Relaxed structures from a DFT study of these cases:
- solid Zr(C15H39N4Si3)(NHtBu) (C15H39N4Si3 has SMILES C[Si](C)(C)[N-]CCN(CC[N-][Si](C)(C)C)CC[N-][Si](C)(C)C); molecular crystal, 2 formula units per primitive cell, an ordered model of a disordered crystal
- gaseous Zr(C15H39N4Si3)(NHtBu) (C15H39N4Si3 has SMILES C[Si](C)(C)[N-]CCN(CC[N-][Si](C)(C)C)CC[N-][Si](C)(C)C); 2 formula units per primitive cell, an ordered model of a disordered crystal

They can include metastable forms, forms that only their symmetry keeps from distorting, and reference structures, such as a clean host or a free molecule. Many lattices were held, and may come from another functional.

The crystal (ZrSi3C19H49N5), relaxed in rev-vdW-DF2 with the lattice free:
{"group": "Cc", "cell": {"a": 11.795, "b": 20.418, "c": 11.616, "beta": 90.21}, "sites": [["C", "4a", 0.0086, 0.3371, 0.6538], ["C", "4a", 0.0635, 0.1113, 0.2205], ["C", "4a", 0.1074, 0.3574, 0.092], ["C", "4a", 0.1116, 0.3632, 0.7214], ["C", "4a", 0.1329, 0.0956, 0.7331], ["C", "4a", 0.1531, 0.4825, 0.4308], ["C", "4a", 0.1659, 0.1848, 0.4216], ["C", "4a", 0.1941, 0.3332, 0.18], ["C", "4a", 0.2035, 0.029, 0.9546], ["C", "4a", 0.2099, 0.1814, 0.9325], ["C", "4a", 0.3162, 0.4729, 0.2293], ["C", "4a", 0.3601, 0.3937, 0.4493], ["C", "4a", 0.3958, 0.2606, 0.6935], ["C", "4a", 0.4012, 0.0619, 0.7067], ["C", "4a", 0.4073, 0.1096, 0.6053], ["C", "4a", 0.4132, 0.1122, 0.1587], ["C", "4a", 0.4308, 0.3783, 0.946], ["C", "4a", 0.4586, 0.2269, 0.5951], ["C", "4a", 0.4683, 0.2272, 0.2095], ["H", "4a", 0.036, 0.2449, 0.0773], ["H", "4a", 0.0362, 0.2357, 0.7079], ["H", "4a", 0.0456, 0.0965, 0.7669], ["H", "4a", 0.0862, 0.4959, 0.876], ["H", "4a", 0.0898, 0.3719, 0.8125], ["H", "4a", 0.0962, 0.0644, 0.2543], ["H", "4a", 0.1119, 0.4582, 0.5044], ["H", "4a", 0.1127, 0.4112, 0.0881], ["H", "4a", 0.1129, 0.0272, 0.978], ["H", "4a", 0.1155, 0.3006, 0.5329], ["H", "4a", 0.1239, 0.3381, 0.0041], ["H", "4a", 0.1304, 0.1329, 0.1663], ["H", "4a", 0.1315, 0.1781, 0.9835], ["H", "4a", 0.1415, 0.1371, 0.6732], ["H", "4a", 0.1417, 0.0501, 0.6827], ["H", "4a", 0.1423, 0.4095, 0.6844], ["H", "4a", 0.1533, 0.2013, 0.511], ["H", "4a", 0.1818, 0.3275, 0.7194], ["H", "4a", 0.1932, 0.2788, 0.1822], ["H", "4a", 0.1979, 0.2209, 0.8687], ["H", "4a", 0.2055, 0.4769, 0.9644], ["H", "4a", 0.2165, 0.2221, 0.3761], ["H", "4a", 0.2167, 0.1394, 0.4251], ["H", "4a", 0.2245, 0.0172, 0.41], ["H", "4a", 0.2529, 0.4943, 0.1702], ["H", "4a", 0.2536, 0.0306, 0.0347], ["H", "4a", 0.2786, 0.197, 0.9911], ["H", "4a", 0.28, 0.3473, 0.1514], ["H", "4a", 0.3144, 0.2348, 0.7088], ["H", "4a", 0.3202, 0.3706, 0.5248], ["H", "4a", 0.3241, 0.1335, 0.596], ["H", "4a", 0.3353, 0.131, 0.1182], ["H", "4a", 0.3366, 0.0239, 0.6884], ["H", "4a", 0.3475, 0.3878, 0.9056], ["H", "4a", 0.3648, 0.4864, 0.7677], ["H", "4a", 0.3728, 0.3108, 0.6663], ["H", "4a", 0.3757, 0.4438, 0.1772], ["H", "4a", 0.3931, 0.0994, 0.2486], ["H", "4a", 0.3949, 0.247, 0.162], ["H", "4a", 0.4074, 0.2254, 0.5147], ["H", "4a", 0.4145, 0.434, 0.4807], ["H", "4a", 0.4146, 0.3567, 0.4079], ["H", "4a", 0.4163, 0.3485, 0.0238], ["H", "4a", 0.4264, 0.0844, 0.5228], ["H", "4a", 0.4386, 0.0673, 0.113], ["H", "4a", 0.4433, 0.2197, 0.3002], ["H", "4a", 0.467, 0.4258, 0.9734], ["H", "4a", 0.4829, 0.0354, 0.7149], ["H", "4a", 0.4905, 0.4002, 0.6647], ["N", "4a", 0.0396, 0.326, 0.5327], ["N", "4a", 0.1653, 0.3603, 0.2933], ["N", "4a", 0.3763, 0.0994, 0.8119], ["N", "4a", 0.4675, 0.26, 0.7974], ["N", "4a", 0.4927, 0.1604, 0.6315], ["Si", "4a", 0.0277, 0.167, 0.3449], ["Si", "4a", 0.2359, 0.1007, 0.8577], ["Si", "4a", 0.2465, 0.4244, 0.3481], ["Zr", "4a", 0.005, 0.3345, 0.3565]]}

A free molecule (19 C, 49 H, 5 N, 3 Si and 1 Zr atoms), relaxed in rev-vdW-DF2:
77
pbc="F F F"
H 0.392 -1.708 -1.561
H -2.559 -1.583 -2.561
H -2.696 -3.352 -2.783
H -1.248 -2.487 -3.361
H 0.251 -4.028 -2.023
H -1.189 -4.914 -1.463
H -0.025 -4.261 -0.276
H -1.908 -2.935 0.901
H -3.03 -3.701 -0.258
H -3.006 -1.932 -0.082
H 0.032 0.344 3.335
H -1.429 1.264 3.711
H -0.986 3.084 -0.136
H 0.095 3.842 -1.309
H 3.149 1.259 0.03
H 3.943 0.429 1.375
H -0.692 3.118 2.242
H 0.559 2.813 3.479
H 2.069 3.227 0.044
H 0.946 4.223 1.014
H 2.21 1.209 2.945
H 2.992 2.612 2.155
H -3.007 1.785 -0.924
H -2.693 0.042 -0.983
H -4.34 0.629 -0.683
H -2.977 3.394 1.451
H -3.294 2.737 3.078
H -4.573 2.725 1.852
H -3.851 -1.398 2.028
H -5.133 -0.163 2.145
H -3.888 -0.281 3.408
H 2.099 -0.402 -2.641
H 0.556 -0.74 -3.485
H 1.884 0.072 -4.338
H 3.018 2.647 -2.581
H 1.847 3.958 -2.864
H 2.4 2.958 -4.22
H -1.545 1.423 -3.871
H -0.432 2.166 -5.051
H -1.124 3.146 -3.738
H 0.993 -2.433 3.118
H 1.424 -3.955 2.298
H 0.231 -2.856 1.565
H 3.824 -1.298 3.3
H 4.955 -1.56 1.947
H 4.239 -2.947 2.788
H 2.304 -3.079 -1.017
H 3.437 -3.999 -0.001
H 3.963 -2.481 -0.771
N -0.401 -1.623 -0.904
N -1.284 0.567 1.673
N 0.246 1.693 -1.197
N 2.034 -0.387 0.809
C -1.998 -2.53 -2.554
C -0.522 -4.066 -1.237
C -2.375 -2.832 -0.091
C -0.683 1.078 2.914
C 0.029 3.012 -0.578
C 2.954 0.742 0.993
C -1.311 -2.745 -1.19
C 0.05 2.384 2.591
C 1.073 3.24 0.515
C 2.342 1.729 1.982
C -3.276 0.82 -0.464
C -3.489 2.59 2.004
C -4.063 -0.36 2.322
C 1.368 -0.007 -3.367
C 2.12 2.931 -3.154
C -0.724 2.149 -3.988
C 1.172 -2.894 2.132
C 4.032 -1.928 2.42
C 3.113 -2.981 -0.277
N 1.01 2.137 1.496
Si -2.977 0.873 1.399
Si 0.722 1.691 -2.871
Si 2.563 -1.994 1.233
Zr 0.086 0.1 0.159

A free molecule (19 C, 49 H, 5 N, 3 Si and 1 Zr atoms), relaxed in rev-vdW-DF2:
77
pbc="F F F"
H 0.918 -2.016 -0.799
H 3.794 -0.827 -0.737
H 4.305 -1.635 -2.248
H 3.406 -2.546 -1.006
H 1.659 -3.218 -2.708
H 2.567 -2.335 -3.96
H 0.837 -1.979 -3.695
H 1.37 0.523 -3.293
H 3.065 0.11 -3.672
H 2.674 0.957 -2.159
H -2.101 2.351 -1.131
H -1.338 3.887 -0.704
H 0.363 1.836 2.644
H 0.114 0.721 3.99
H -2.672 -1.352 1.6
H -3.976 -1.297 0.407
H -1.318 3.258 1.693
H -2.993 3.189 1.081
H -2.146 0.159 3.168
H -2.019 1.917 3.46
H -3.7 1.14 0.146
H -4.052 0.745 1.856
H 2.702 1 0.029
H 3.693 2.46 0.21
H 2.606 1.946 1.524
H 0.896 4.215 1.951
H 0.258 5.22 0.624
H 2 5.176 0.944
H 2.006 3.114 -2.698
H 2.725 4.498 -1.832
H 1.01 4.529 -2.299
H 0.095 -3.226 1.106
H 1.855 -2.941 0.93
H 1.242 -3.991 2.225
H -1.191 -2.448 3.898
H -0.354 -1.346 5.018
H 0.23 -3.008 4.811
H 3.336 -0.987 2.733
H 3.063 -2.134 4.073
H 2.621 -0.422 4.261
H -2.326 0.401 -3.358
H -1.895 -1.061 -4.282
H -0.708 -0.32 -3.181
H -4.529 -2.045 -3.138
H -4.792 -0.734 -1.968
H -4.782 -2.433 -1.427
H -0.669 -3.404 -1.928
H -2.022 -3.832 -2.999
H -2.194 -4.005 -1.235
N 1.111 -1.056 -1.129
N -0.104 2.138 -0.419
N 0.272 -0.219 2.055
N -2.017 -0.87 -0.373
C 3.498 -1.564 -1.499
C 1.782 -2.235 -3.193
C 2.325 0.187 -2.86
C -1.405 2.821 -0.408
C -0.146 0.892 2.926
C -3.023 -0.816 0.694
C 2.162 -1.163 -2.156
C -1.989 2.723 1.005
C -1.659 1.084 2.821
C -3.301 0.642 1.045
C 2.703 2.026 0.429
C 1.087 4.558 0.922
C 1.819 3.877 -1.929
C 1.039 -3.068 1.657
C -0.201 -2.145 4.276
C 2.643 -1.261 3.546
C -1.775 -0.553 -3.31
C -4.306 -1.713 -2.11
C -1.764 -3.373 -2.03
N -2.032 1.302 1.408
Si 1.332 3.115 -0.276
Si 0.928 -1.619 2.854
Si -2.43 -1.614 -1.897
Zr -0.182 0.093 0.03
